Relaxed structures: P63/mmc Mg(10-11) on P42/mnm TiO2(100)

3 cells of Mg(10-11) on 4 of TiO2(100), with [01-1-1] along [01-2]; the film is strained by +0.2% and −2.7% in the plane and +0.9% along its normal. The learned potential PET-MAD placed the film on the substrate, for up to three pairs of terminations. DFT then relaxed up to 6 Å on each side of the interface, with the rest of the substrate held and the rest of the film rigid, and the same atoms of each slab alone.

The interface (Mg30O64Ti32), relaxed in r2SCAN+rVV10:
126
Lattice="5.9148 4.5875 0 -5.9148 4.5875 0 0 0 43.2" pbc="T T F"
O -0.002 1.715 6.853
O -2.959 6.302 6.853
O -0.002 6.302 6.853
O 2.956 6.302 6.853
Ti -1.482 2.211 7.827
Ti 1.475 2.211 7.827
Ti -1.482 6.798 7.827
Ti 1.475 6.798 7.827
O -2.955 3.413 8.609
O 0.003 3.413 8.609
O 2.96 3.413 8.609
O 0.003 8 8.609
O -4.435 5.592 9.196
O -1.478 5.592 9.196
O 1.48 5.592 9.196
O 4.437 5.592 9.196
Ti -2.967 4.555 10.069
Ti -0.01 4.555 10.069
Ti 2.948 4.555 10.069
Ti -0.01 9.142 10.069
O -4.437 3.74 10.964
O -1.479 3.74 10.964
O 1.478 3.74 10.964
O 4.436 3.74 10.964
O 0.001 1.45 11.478
O -2.957 6.037 11.478
O 0 6.037 11.478
O 2.958 6.037 11.478
Ti -1.479 2.294 12.383
Ti 1.479 2.294 12.383
Ti -1.479 6.881 12.383
Ti 1.479 6.881 12.383
O -2.957 3.192 13.281
O 0 3.192 13.281
O 2.957 3.192 13.281
O 0 7.779 13.281
O -4.436 5.485 13.778
O -1.479 5.485 13.778
O 1.479 5.485 13.778
O 4.436 5.485 13.778
Ti 0 0 14.676
Ti -2.957 4.588 14.676
Ti 0 4.588 14.676
Ti 2.957 4.588 14.676
O -4.436 3.689 15.574
O -1.479 3.69 15.574
O 1.479 3.689 15.574
O 4.436 3.689 15.574
O 0 1.396 16.072
O -2.957 5.983 16.072
O 0 5.983 16.072
O 2.957 5.983 16.072
Ti -1.479 2.294 16.97
Ti 1.479 2.294 16.97
Ti -1.479 6.881 16.97
Ti 1.479 6.881 16.97
O -2.957 3.192 17.868
O 0 3.192 17.868
O 2.957 3.192 17.868
O 0 7.779 17.868
O -4.436 5.485 18.366
O -1.479 5.485 18.366
O 1.479 5.485 18.366
O 4.436 5.485 18.366
Ti 0 0 19.264
Ti -2.957 4.588 19.264
Ti 0 4.588 19.264
Ti 2.957 4.588 19.264
O -4.441 3.683 20.191
O -1.473 3.674 20.188
O 1.484 3.678 20.216
O 4.431 3.69 20.211
O 0.024 1.359 20.727
O -2.965 5.942 20.735
O -0.014 5.956 20.714
O 2.952 5.963 20.703
Ti -1.465 2.287 21.485
Ti -1.491 6.905 21.532
Ti 1.459 6.894 21.506
Ti 1.496 2.307 21.552
O -2.938 3.254 22.482
O 0.009 3.26 22.528
O -0.025 7.854 22.539
O 2.949 3.263 22.597
O -1.514 5.64 23.097
O 4.452 5.643 23.067
O 1.481 5.678 23.064
O -4.425 5.612 23.164
Ti -0.059 4.612 23.715
Ti 2.973 4.652 23.747
Ti -2.946 4.475 23.783
Ti -5.895 4.584 23.779
O -4.43 3.707 24.933
O -1.454 3.931 24.913
O 4.414 4.3 25.132
O 1.448 4.444 25.1
Mg 1.408 6.382 25.938
Mg 1.358 3.011 26.43
Mg -1.357 1.351 26.505
Mg -4.485 4.711 26.639
Mg -1.431 7.529 26.609
Mg -1.375 4.531 26.778
Mg -3.131 2.935 28.734
Mg 2.763 4.53 28.792
Mg -3.111 6.081 28.868
Mg 0.06 6.052 29.016
Mg -0.017 2.945 29.148
Mg -0.073 9.089 29.185
Mg -1.834 1.444 31.323
Mg -1.834 4.502 31.323
Mg -1.834 7.561 31.323
Mg 1.32 1.447 31.703
Mg 1.32 4.505 31.703
Mg 1.32 7.563 31.703
Mg -0.511 2.976 33.761
Mg 5.404 4.505 33.761
Mg -0.511 6.034 33.761
Mg 2.634 2.98 34.146
Mg -3.281 4.509 34.146
Mg 2.634 6.038 34.146
Mg 0.81 1.449 36.242
Mg 0.81 4.508 36.242
Mg 0.81 7.566 36.242
Mg -1.93 2.983 36.554
Mg 3.985 4.512 36.554
Mg -1.93 6.041 36.554

The strained slab of P63/mmc Mg(10-11) alone (Mg30), relaxed in r2SCAN+rVV10:
30
Lattice="5.9148 4.5875 0 -5.9148 4.5875 0 0 0 24" pbc="T T F"
Mg 1.45 2.975 6.81
Mg -4.465 4.504 6.81
Mg 1.45 6.033 6.81
Mg -1.278 1.446 7.096
Mg -1.278 4.504 7.096
Mg -1.278 7.562 7.096
Mg -3.114 2.975 9.254
Mg 2.801 4.504 9.254
Mg -3.114 6.033 9.254
Mg 0.025 2.975 9.659
Mg 0.025 6.033 9.659
Mg 0.025 9.091 9.659
Mg -1.812 1.444 11.81
Mg -1.812 4.503 11.81
Mg -1.812 7.561 11.81
Mg 1.342 1.447 12.19
Mg 1.342 4.505 12.19
Mg 1.342 7.564 12.19
Mg -0.488 2.976 14.249
Mg 5.426 4.505 14.249
Mg -0.488 6.034 14.249
Mg 2.656 2.98 14.633
Mg -3.259 4.509 14.633
Mg 2.656 6.038 14.633
Mg 0.832 1.45 16.73
Mg 0.832 4.508 16.73
Mg 0.832 7.566 16.73
Mg -1.907 2.983 17.041
Mg 4.007 4.513 17.041
Mg -1.907 6.042 17.041
